Relaxed structures from a DFT study of these cases:
- (cyclopentadienyl)tris(dimethylamido)hafnium adsorbed on a full inhibitor layer of benzenethiol (bound by PhSH → C6H5S* + ½ H2; 5.4 per nm²) on bare Cu(111)
- the reaction [C6H5S]* + HfCp(NMe2)3 → NMe2* + [C6H5S]Hf(C5H5)(NMe2)2 (HfCp(NMe2)3 = (cyclopentadienyl)tris(dimethylamido)hafnium) at a full inhibitor layer of benzenethiol (bound by PhSH → C6H5S* + ½ H2; 5.4 per nm²) on bare Cu(111)
- the reaction HfCp(NMe2)3 → C11H22HfN3* + H* (by C-H scission; HfCp(NMe2)3 = (cyclopentadienyl)tris(dimethylamido)hafnium) at a full inhibitor layer of benzenethiol (bound by PhSH → C6H5S* + ½ H2; 5.4 per nm²) on bare Cu(111)
- (cyclopentadienyl)tris(dimethylamido)hafnium adsorbed on a full inhibitor layer of benzenethiol (bound by PhSH → C6H5S* + ½ H2; 5.4 per nm²), less one molecule per cell, on bare Cu(111)
- the reaction [C6H5S]* + HfCp(NMe2)3 → NMe2* + [C6H5S]Hf(C5H5)(NMe2)2 (HfCp(NMe2)3 = (cyclopentadienyl)tris(dimethylamido)hafnium) at a full inhibitor layer of benzenethiol (bound by PhSH → C6H5S* + ½ H2; 5.4 per nm²), less one molecule per cell, on bare Cu(111)
- the reaction HfCp(NMe2)3 → C11H22HfN3* + H* (by C-H scission; HfCp(NMe2)3 = (cyclopentadienyl)tris(dimethylamido)hafnium) at a full inhibitor layer of benzenethiol (bound by PhSH → C6H5S* + ½ H2; 5.4 per nm²), less one molecule per cell, on bare Cu(111)
- the reaction HfCp(NMe2)3 → Hf(C5H5)(NMe2)2* + NMe2* (HfCp(NMe2)3 = (cyclopentadienyl)tris(dimethylamido)hafnium) at a full inhibitor layer of benzenethiol (bound by PhSH → C6H5S* + ½ H2; 5.4 per nm²), less one molecule per cell, on bare Cu(111)

They can include metastable forms and reference structures, such as a clean host or a free molecule. Learned potentials proposed many of the starting structures, and made any amorphous part.

A slab (C59Cu108H63HfN3S8), relaxed in r2SCAN+rVV10 with the first 54 atoms held:
242
Lattice="13.0813 0 0 -6.5407 11.3288 0 0 0 32.5" pbc="T T F"
Cu 2.907 0 6
Cu 7.267 0 6
Cu 11.628 0 6
Cu 0.727 1.259 6
Cu 5.087 1.259 6
Cu 9.448 1.259 6
Cu -1.454 2.518 6
Cu 2.907 2.518 6
Cu 7.267 2.518 6
Cu 0.727 3.776 6
Cu 5.087 3.776 6
Cu 9.448 3.776 6
Cu -1.454 5.035 6
Cu 2.907 5.035 6
Cu 7.267 5.035 6
Cu -3.634 6.294 6
Cu 0.727 6.294 6
Cu 5.087 6.294 6
Cu -1.454 7.553 6
Cu 2.907 7.553 6
Cu 7.267 7.553 6
Cu -3.634 8.811 6
Cu 0.727 8.811 6
Cu 5.087 8.811 6
Cu -5.814 10.07 6
Cu -1.453 10.07 6
Cu 2.907 10.07 6
Cu 1.454 0 8.056
Cu 5.814 0 8.056
Cu 10.174 0 8.056
Cu -0.727 1.259 8.056
Cu 3.634 1.259 8.056
Cu 7.994 1.259 8.056
Cu 1.454 2.518 8.056
Cu 5.814 2.518 8.056
Cu 10.174 2.518 8.056
Cu -0.727 3.776 8.056
Cu 3.634 3.776 8.056
Cu 7.994 3.776 8.056
Cu -2.907 5.035 8.056
Cu 1.454 5.035 8.056
Cu 5.814 5.035 8.056
Cu -0.727 6.294 8.056
Cu 3.634 6.294 8.056
Cu 7.994 6.294 8.056
Cu -2.907 7.553 8.056
Cu 1.454 7.553 8.056
Cu 5.814 7.553 8.056
Cu -5.087 8.811 8.056
Cu -0.727 8.811 8.056
Cu 3.634 8.811 8.056
Cu -2.907 10.07 8.056
Cu 1.454 10.07 8.056
Cu 5.814 10.07 8.056
Cu 2.189 1.242 10.09
Cu 6.533 1.243 10.096
Cu 10.905 1.236 10.091
Cu -0.001 2.513 10.102
Cu 4.359 2.533 10.087
Cu 8.728 2.492 10.097
Cu -2.168 3.764 10.11
Cu 2.176 3.777 10.071
Cu 6.517 3.754 10.053
Cu -0.022 5.028 10.106
Cu 4.356 5.003 10.119
Cu 8.689 5.017 10.108
Cu -2.201 6.286 10.111
Cu 2.185 6.278 10.125
Cu 6.53 6.263 10.088
Cu -4.353 7.54 10.11
Cu -0.006 7.548 10.115
Cu 4.347 7.534 10.089
Cu -2.19 8.806 10.136
Cu 2.171 8.794 10.126
Cu 6.521 8.794 10.121
Cu 4.352 10.043 10.12
Cu -4.357 10.066 10.108
Cu -0.014 10.063 10.097
Cu 2.175 11.313 10.109
Cu 6.535 11.288 10.108
Cu 4.379 0.012 10.152
Cu 7.277 0.061 12.138
Cu 0.744 1.227 12.073
Cu -1.405 2.542 12.141
Cu 2.891 2.519 12.066
Cu 7.318 2.52 12.085
Cu 0.729 3.739 12.14
Cu 9.449 3.765 12.088
Cu 2.99 4.987 12.133
Cu 0.696 6.324 12.111
Cu 5.085 6.268 12.086
Cu 7.231 7.473 12.103
Cu 2.88 10.103 12.135
Cu 5.121 11.276 12.144
Cu 2.968 0.097 12.176
Cu 9.415 1.274 12.157
Cu 5.096 1.407 12.177
Cu -1.464 5.023 12.177
Cu 7.16 4.96 12.16
Cu 9.315 6.22 12.181
Cu 2.892 7.49 12.177
Cu -1.449 7.564 12.165
Cu 5.11 8.75 12.2
Cu -3.66 8.751 12.161
Cu 0.717 8.808 12.169
Cu 7.227 9.999 12.171
Cu -1.505 10.091 12.188
S 5.705 3.461 13.364
S 10.891 1.178 13.853
S 1.597 4.847 13.89
S -2.294 6.237 13.918
S 3.688 8.651 13.946
S -4.334 10.112 13.858
S 0.028 10.116 13.905
H 1.165 1.994 14.491
H 5.392 6.307 14.601
H 8.12 4.372 14.731
H -1.096 3.73 14.867
H 0.305 7.364 14.867
C 6.32 3.215 15.017
C 1.631 2.472 15.35
C 1.938 3.83 15.307
C 7.518 3.801 15.435
H 6.353 11.159 15.431
C -2.075 5.523 15.54
C 5.013 6.75 15.521
C 4.181 7.869 15.471
H 7.103 8.459 15.549
C 0.304 9.415 15.521
C -4.152 9.601 15.548
C 10.924 0.676 15.554
H 4.614 2.036 15.588
C -1.444 4.293 15.725
C 0.362 8.036 15.716
H -2.297 10.656 15.819
H 8.944 1.411 15.933
C 5.547 2.482 15.917
C 12.067 0.081 16.086
C 7.936 8.822 16.141
C -3.067 10.062 16.297
H 6.906 0.027 16.441
C 9.828 0.962 16.366
C 2.51 4.459 16.411
H 2.741 5.516 16.369
H 1.692 0.684 16.526
C 1.919 1.741 16.494
H -2.991 7.222 16.482
C -2.524 6.259 16.638
H 3.061 9.31 16.605
C 0.403 10.286 16.606
C 3.702 8.438 16.651
C 7.923 3.671 16.757
H 5.997 5.334 16.79
C 5.356 6.205 16.752
C -1.273 3.798 17.014
C 0.478 7.534 17.005
H 8.851 4.131 17.076
C 5.964 2.356 17.236
H -0.787 2.838 17.152
H 0.504 6.46 17.153
C 5.586 11.15 17.449
C 2.809 3.714 17.539
C 8.015 8.536 17.498
C 2.515 2.355 17.588
C 9.898 0.69 17.726
C 7.144 2.957 17.663
C -3.003 9.77 17.654
H 5.353 1.795 17.934
C -2.351 5.754 17.919
C 4.881 6.77 17.932
C 4.054 7.886 17.876
C 0.528 9.771 17.89
H 6.473 10.686 17.863
H 7.236 7.938 17.955
C -1.729 4.523 18.111
C 0.552 8.395 18.096
H -2.158 10.127 18.232
C 11.049 0.134 18.273
C -4.008 9.021 18.26
H 9.045 0.92 18.355
H 3.312 4.195 18.368
H 2.775 1.771 18.464
H 7.452 2.874 18.7
H 0.592 10.452 18.733
H -2.705 6.332 18.767
H 3.678 8.342 18.785
H 5.169 6.343 18.89
H -1.608 4.122 19.111
H 0.636 7.992 19.1
H 0.984 4.622 19.335
H -3.963 8.8 19.321
H 4.561 11.249 19.335
H 0.83 2.282 19.921
H 3.158 6.079 19.908
H 7.523 6.271 19.885
C 1.213 5.062 20.296
H 0.891 0.597 20.434
H 6.889 7.839 20.426
S 4.452 3.014 20.46
H 3.277 0.38 20.566
C 2.367 5.83 20.598
C 0.637 1.616 20.765
C 7.29 6.864 20.773
C 4.319 0.285 20.852
C 5.12 1.425 20.938
H -0.445 1.629 20.968
H -2.307 9.483 21.066
C -1.68 10.365 21.136
Cu 5.507 4.673 21.165
C 6.46 1.306 21.304
H 8.248 7.088 21.282
H 7.073 2.199 21.372
C 0.422 4.983 21.465
C -0.344 10.243 21.499
C 6.992 0.052 21.582
H -0.516 4.458 21.565
N 6.376 6.172 21.642
H 0.075 9.266 21.712
N 1.402 1.997 21.941
H 1.495 11.295 21.863
Hf 2.498 3.71 21.954
C 2.284 6.234 21.95
C 1.089 5.7 22.49
H 3.032 6.806 22.48
H 5.63 7.933 22.563
H 1.484 0.068 22.794
C 6.082 6.952 22.812
C 1.14 1.085 23.034
H 0.063 1.02 23.247
H 3.934 1.948 23.248
H 6.989 7.176 23.402
H 0.74 5.811 23.506
H 5.386 6.423 23.468
N 3.211 3.862 23.821
H 1.641 1.408 23.946
C 4.011 2.668 24.074
H 5.076 2.916 24.178
H 2.749 5.705 24.7
C 3.288 4.787 24.925
H 3.68 2.148 24.982
H 4.331 5.05 25.147
H 2.861 4.351 25.838

A slab (C44Cu108H41NS7), relaxed in r2SCAN+rVV10 with the first 54 atoms held:
201
Lattice="13.0813 0 0 -6.5407 11.3288 0 0 0 32.5" pbc="T T F"
Cu 2.907 0 6
Cu 7.267 0 6
Cu 11.628 0 6
Cu 0.727 1.259 6
Cu 5.087 1.259 6
Cu 9.448 1.259 6
Cu -1.454 2.518 6
Cu 2.907 2.518 6
Cu 7.267 2.518 6
Cu 0.727 3.776 6
Cu 5.087 3.776 6
Cu 9.448 3.776 6
Cu -1.454 5.035 6
Cu 2.907 5.035 6
Cu 7.267 5.035 6
Cu -3.634 6.294 6
Cu 0.727 6.294 6
Cu 5.087 6.294 6
Cu -1.454 7.553 6
Cu 2.907 7.553 6
Cu 7.267 7.553 6
Cu -3.634 8.811 6
Cu 0.727 8.811 6
Cu 5.087 8.811 6
Cu -5.814 10.07 6
Cu -1.453 10.07 6
Cu 2.907 10.07 6
Cu 1.454 0 8.056
Cu 5.814 0 8.056
Cu 10.174 0 8.056
Cu -0.727 1.259 8.056
Cu 3.634 1.259 8.056
Cu 7.994 1.259 8.056
Cu 1.454 2.518 8.056
Cu 5.814 2.518 8.056
Cu 10.174 2.518 8.056
Cu -0.727 3.776 8.056
Cu 3.634 3.776 8.056
Cu 7.994 3.776 8.056
Cu -2.907 5.035 8.056
Cu 1.454 5.035 8.056
Cu 5.814 5.035 8.056
Cu -0.727 6.294 8.056
Cu 3.634 6.294 8.056
Cu 7.994 6.294 8.056
Cu -2.907 7.553 8.056
Cu 1.454 7.553 8.056
Cu 5.814 7.553 8.056
Cu -5.087 8.811 8.056
Cu -0.727 8.811 8.056
Cu 3.634 8.811 8.056
Cu -2.907 10.07 8.056
Cu 1.454 10.07 8.056
Cu 5.814 10.07 8.056
Cu 4.38 0.009 10.145
Cu 2.186 1.243 10.086
Cu 6.531 1.248 10.097
Cu 10.9 1.237 10.089
Cu 0 2.516 10.107
Cu 4.358 2.534 10.087
Cu 8.722 2.494 10.101
Cu -2.171 3.76 10.107
Cu 2.175 3.778 10.075
Cu 6.515 3.756 10.057
Cu -0.019 5.023 10.11
Cu 4.354 5.003 10.121
Cu 8.686 5.015 10.106
Cu -2.202 6.282 10.107
Cu 2.187 6.274 10.134
Cu 6.53 6.263 10.09
Cu -0.004 7.539 10.118
Cu 4.347 7.533 10.09
Cu 8.727 7.538 10.107
Cu -2.19 8.803 10.134
Cu 2.168 8.792 10.123
Cu 6.521 8.796 10.122
Cu 4.35 10.04 10.122
Cu -4.357 10.066 10.102
Cu -0.012 10.059 10.097
Cu 2.172 11.311 10.105
Cu 6.533 11.288 10.108
Cu 7.265 0.066 12.13
Cu 0.743 1.229 12.073
Cu -1.402 2.533 12.141
Cu 2.889 2.517 12.064
Cu 7.303 2.529 12.099
Cu 9.447 3.764 12.089
Cu 2.997 4.979 12.148
Cu 0.702 6.309 12.126
Cu 5.086 6.269 12.088
Cu 7.232 7.477 12.105
Cu 2.868 10.1 12.132
Cu 5.117 11.276 12.137
Cu 2.964 0.097 12.156
Cu 9.4 1.273 12.151
Cu 5.091 1.409 12.172
Cu 0.74 3.743 12.164
Cu -1.455 5.01 12.165
Cu 7.163 4.966 12.168
Cu 9.312 6.222 12.173
Cu 2.891 7.495 12.173
Cu -1.455 7.551 12.158
Cu 5.118 8.747 12.204
Cu -3.66 8.754 12.153
Cu 0.711 8.795 12.17
Cu 7.233 10.006 12.175
Cu -1.513 10.087 12.184
S 5.689 3.502 13.38
S 10.865 1.159 13.844
S 1.639 4.825 13.938
S -2.314 6.176 13.902
S 3.688 8.659 13.941
S -4.342 10.095 13.858
S 0.005 10.11 13.888
H 1.532 1.901 14.416
H 5.156 6.173 14.603
H -1.059 3.676 14.813
H 8.151 4.216 14.797
H 0.149 7.367 14.897
C 6.245 3.257 15.05
H 6.952 8.271 15.209
C 1.736 2.412 15.355
C 1.855 3.799 15.382
H 6.368 11.141 15.359
C 10.907 0.57 15.514
C 7.481 3.706 15.485
C -2.157 5.395 15.499
C 4.738 6.599 15.513
C 4.004 7.785 15.461
C -4.329 9.416 15.499
C 0.145 9.425 15.525
H 4.405 2.257 15.596
C -1.471 4.194 15.671
C 0.16 8.049 15.739
H 8.892 1.186 15.907
C 5.378 2.585 15.945
C 7.721 8.573 15.913
H -2.526 10.453 16.046
C 5.53 11.326 16.022
C 9.797 0.772 16.333
H 6.724 0.048 16.419
H -3.208 7.005 16.446
C -3.328 9.809 16.388
H 1.799 0.607 16.501
C 1.882 1.685 16.529
C 2.102 4.453 16.589
H 2.189 5.532 16.602
C -2.689 6.069 16.596
C 3.48 8.336 16.63
H 2.918 9.26 16.582
C 0.192 10.31 16.603
C 4.915 5.963 16.733
C 7.912 3.441 16.803
H 5.448 5.02 16.767
H 8.969 3.558 17.026
C -1.311 3.677 16.952
C 0.181 7.563 17.04
H -0.771 2.746 17.085
C 5.767 2.345 17.239
H 0.166 6.492 17.206
C 7.685 8.147 17.233
C 5.601 11.012 17.372
H 6.886 7.49 17.555
C 9.881 0.45 17.68
C 2.131 2.333 17.735
C 7.048 2.744 17.698
C -3.383 9.379 17.708
C 2.24 3.719 17.759
C 3.674 7.691 17.845
H 6.507 10.569 17.77
H 5.099 1.81 17.905
C -2.524 5.547 17.872
C 4.379 6.497 17.9
C 0.231 9.81 17.898
C -1.828 4.354 18.054
C 0.212 8.437 18.121
C -4.419 8.555 18.136
C 4.515 11.252 18.207
H 9.02 0.605 18.32
Cu 7.298 4.629 18.36
H -2.599 9.678 18.395
H 2.234 1.756 18.648
H 7.438 2.299 18.611
H 2.434 4.239 18.69
H -2.946 6.078 18.717
H 3.255 8.127 18.745
H 0.263 10.5 18.735
H 4.512 5.972 18.838
H -1.689 3.948 19.05
H 0.224 8.047 19.132
H -4.457 8.202 19.159
H 4.575 11.009 19.261
H 6.162 7.237 19.672
N 7.542 5.66 19.83
H 9.099 4.347 20.363
C 6.75 6.704 20.42
C 8.486 5.143 20.794
H 7.389 7.445 20.931
H 9.174 5.931 21.151
H 6.05 6.329 21.19
H 7.993 4.733 21.693

A molecule (C15H22HfN2S), relaxed in r2SCAN+rVV10:
41
C15H22HfN2S
S -1.084 0.716 -1.937
C 0.329 -0.195 -2.51
C 1.623 0.322 -2.399
C 2.713 -0.408 -2.853
C 2.532 -1.658 -3.433
C 1.246 -2.17 -3.563
C 0.151 -1.447 -3.107
H 1.764 1.296 -1.948
H 3.71 0.007 -2.756
H 3.384 -2.226 -3.786
H 1.091 -3.141 -4.019
H -0.851 -1.848 -3.201
Hf -0.869 0.552 0.535
C -3.196 1.545 0.347
C -3.257 0.611 1.4
C -2.391 1.055 2.43
C -1.813 2.283 2.019
C -2.305 2.58 0.728
H -3.717 1.477 -0.596
H -3.831 -0.303 1.401
H -2.204 0.554 3.368
H -1.108 2.873 2.584
H -2.039 3.434 0.124
C -1.561 -2.274 1.984
N -0.826 -1.373 1.131
C 0.221 -2.08 0.403
H -2.325 -1.742 2.549
H -2.053 -3.066 1.403
H -0.893 -2.77 2.703
H -0.194 -2.847 -0.264
H 0.808 -1.397 -0.222
H 0.923 -2.569 1.093
C 1.392 2.556 0.589
N 1.012 1.204 0.945
C 2.06 0.549 1.696
H 2.323 2.567 0.002
H 0.621 3.034 -0.022
H 1.563 3.182 1.477
H 2.973 0.439 1.092
H 1.744 -0.444 2.017
H 2.332 1.123 2.594

A slab (C53Cu108H58HfN3S7), relaxed in r2SCAN+rVV10 with the first 54 atoms held:
230
Lattice="13.0813 0 0 -6.5407 11.3288 0 0 0 32.5" pbc="T T F"
Cu 2.907 0 6
Cu 7.267 0 6
Cu 11.628 0 6
Cu 0.727 1.259 6
Cu 5.087 1.259 6
Cu 9.448 1.259 6
Cu -1.454 2.518 6
Cu 2.907 2.518 6
Cu 7.267 2.518 6
Cu 0.727 3.776 6
Cu 5.087 3.776 6
Cu 9.448 3.776 6
Cu -1.454 5.035 6
Cu 2.907 5.035 6
Cu 7.267 5.035 6
Cu -3.634 6.294 6
Cu 0.727 6.294 6
Cu 5.087 6.294 6
Cu -1.454 7.553 6
Cu 2.907 7.553 6
Cu 7.267 7.553 6
Cu -3.634 8.811 6
Cu 0.727 8.811 6
Cu 5.087 8.811 6
Cu -5.814 10.07 6
Cu -1.453 10.07 6
Cu 2.907 10.07 6
Cu 1.454 0 8.056
Cu 5.814 0 8.056
Cu 10.174 0 8.056
Cu -0.727 1.259 8.056
Cu 3.634 1.259 8.056
Cu 7.994 1.259 8.056
Cu 1.454 2.518 8.056
Cu 5.814 2.518 8.056
Cu 10.174 2.518 8.056
Cu -0.727 3.776 8.056
Cu 3.634 3.776 8.056
Cu 7.994 3.776 8.056
Cu -2.907 5.035 8.056
Cu 1.454 5.035 8.056
Cu 5.814 5.035 8.056
Cu -0.727 6.294 8.056
Cu 3.634 6.294 8.056
Cu 7.994 6.294 8.056
Cu -2.907 7.553 8.056
Cu 1.454 7.553 8.056
Cu 5.814 7.553 8.056
Cu -5.087 8.811 8.056
Cu -0.727 8.811 8.056
Cu 3.634 8.811 8.056
Cu -2.907 10.07 8.056
Cu 1.454 10.07 8.056
Cu 5.814 10.07 8.056
Cu 4.362 0.002 10.09
Cu 10.898 1.244 10.105
Cu 2.145 1.253 10.107
Cu 6.528 1.251 10.141
Cu -0.013 2.502 10.105
Cu 4.345 2.514 10.089
Cu 8.699 2.509 10.087
Cu 2.174 3.752 10.115
Cu 6.538 3.779 10.12
Cu 10.876 3.759 10.113
Cu 0.016 5.019 10.1
Cu 4.343 5.017 10.144
Cu 8.714 5.034 10.108
Cu -2.184 6.29 10.084
Cu 2.174 6.274 10.084
Cu 6.544 6.285 10.124
Cu -4.353 7.543 10.137
Cu -0.012 7.535 10.145
Cu 4.365 7.538 10.091
Cu -2.185 8.793 10.089
Cu 2.17 8.805 10.09
Cu 6.533 8.793 10.087
Cu -4.36 10.046 10.102
Cu 0.005 10.058 10.103
Cu 4.35 10.06 10.139
Cu 2.161 11.313 10.085
Cu 6.522 11.312 10.079
Cu 9.445 1.248 12.072
Cu 2.844 2.451 12.144
Cu 11.594 2.557 12.15
Cu 0.7 3.686 12.148
Cu -1.437 5.025 12.067
Cu -3.603 6.239 12.149
Cu 2.91 7.542 12.062
Cu 7.346 7.578 12.144
Cu 5.063 8.854 12.147
Cu -5.802 10.068 12.088
Cu -1.456 10.088 12.08
Cu -3.643 11.323 12.097
Cu 7.243 0.039 12.176
Cu 0.709 1.202 12.17
Cu 5.058 1.24 12.179
Cu 7.271 2.474 12.158
Cu 5.121 3.785 12.155
Cu 9.463 3.756 12.158
Cu 2.886 5.017 12.177
Cu 7.282 5.075 12.185
Cu 5.04 6.226 12.151
Cu 0.722 6.332 12.17
Cu -1.433 7.551 12.178
Cu 0.708 8.766 12.152
Cu -3.627 8.91 12.194
Cu 2.925 10.069 12.152
Cu 5.07 11.286 12.174
S 5.831 7.589 13.796
S 12.332 1.214 13.941
S 4.347 2.568 13.908
S 1.338 5.004 13.905
S -2.885 7.631 13.909
S 1.485 10.107 13.877
S 8.1 3.797 13.971
H -2.093 4.228 14.442
H 1.938 0.166 14.603
H -1.286 11.216 14.687
H 3.232 6.899 15.046
H -0.289 7.101 15.122
H 8.851 1.282 15.151
C 4.95 1.882 15.434
C 9.084 4.082 15.436
C 10.462 4.283 15.392
C 1.439 0.472 15.52
C 0.149 1 15.469
C 2.11 5.121 15.503
C 6.089 7.912 15.516
H 5.129 9.842 15.509
C 2.051 10.503 15.514
C 5.301 0.539 15.555
C -2.245 7.886 15.552
H 7.079 6.03 15.781
C 2.958 6.183 15.814
C 8.9 0.482 15.882
C -0.949 7.495 15.889
H 1.848 8.466 16.139
C 5.632 9.09 16.106
H 1.152 3.332 16.217
C 6.727 6.93 16.27
H -4.109 8.703 16.252
H 4.721 3.77 16.438
C 2.091 9.472 16.448
C 4.998 2.727 16.544
C 1.782 4.173 16.475
H -0.852 4.718 16.515
C -3.107 8.395 16.525
C -0.492 1.394 16.645
H 11.59 1.804 16.595
C -1.922 4.558 16.561
C 2.081 0.346 16.744
H 7.355 3.898 16.7
C 8.417 4.106 16.664
C 5.691 0.04 16.79
H -3.456 11.271 16.779
H -0.579 10.324 16.879
C 3.436 6.321 17.112
C 9.227 0.745 17.206
C -0.537 7.573 17.214
H 4.08 7.157 17.354
H 9.436 1.766 17.502
H 0.458 7.229 17.482
C 5.824 9.273 17.471
C 6.906 7.127 17.629
C 5.386 2.214 17.776
C 2.272 4.318 17.766
C 9.122 4.397 17.824
C -2.591 4.643 17.777
C -2.672 8.491 17.84
C 2.423 9.749 17.765
C 1.449 0.74 17.918
C 5.731 0.872 17.904
C 0.162 1.262 17.863
H 5.468 10.184 17.933
C 3.086 5.397 18.094
H 7.408 6.364 18.208
C -1.393 8.067 18.192
C 6.458 8.297 18.234
C 2.715 11.052 18.152
H 2.017 3.572 18.51
H 2.453 8.941 18.488
H 5.413 2.875 18.638
H -3.344 8.895 18.589
H -2.056 4.903 18.683
H -0.344 1.557 18.775
H 8.608 4.431 18.779
H 6.042 0.474 18.863
H 1.963 0.64 18.868
H 3.461 5.514 19.105
H -1.062 8.129 19.222
H 2.965 11.276 19.182
H 6.603 8.449 19.299
H 10.804 2.42 19.355
H 0.156 5.321 19.686
H 8.881 6.788 19.714
H -0.339 3.639 19.869
H 8.259 2.502 20.131
H 7.021 5.179 20.285
C 10.45 2.197 20.35
C -0.018 4.521 20.422
C 9.099 2.25 20.762
C 9.184 6.701 20.766
H -2.823 6.891 20.807
H 0.96 4.299 20.881
C 7.441 5.164 21.305
N 8.869 5.395 21.314
H 8.672 7.501 21.325
N -0.993 4.917 21.415
H -0.388 6.948 21.393
H -0.772 1.708 21.482
C 11.234 1.819 21.468
H 7.192 4.201 21.755
H 6.909 5.942 21.875
Hf 10.298 4.12 22.015
C 9.047 1.921 22.135
C -0.523 6.114 22.099
C 10.368 1.654 22.572
H 0.451 5.942 22.582
H 8.16 1.883 22.75
H -1.23 6.431 22.868
H 10.658 1.382 23.576
N 10.26 4.615 23.996
H 8.562 5.838 24.012
H -1.066 3.508 24.347
C 9.289 5.415 24.707
C -1.824 4.077 24.895
H -3.309 6.248 25.243
H -1.297 4.879 25.434
H 8.742 4.827 25.462
H 10.819 3.409 25.654
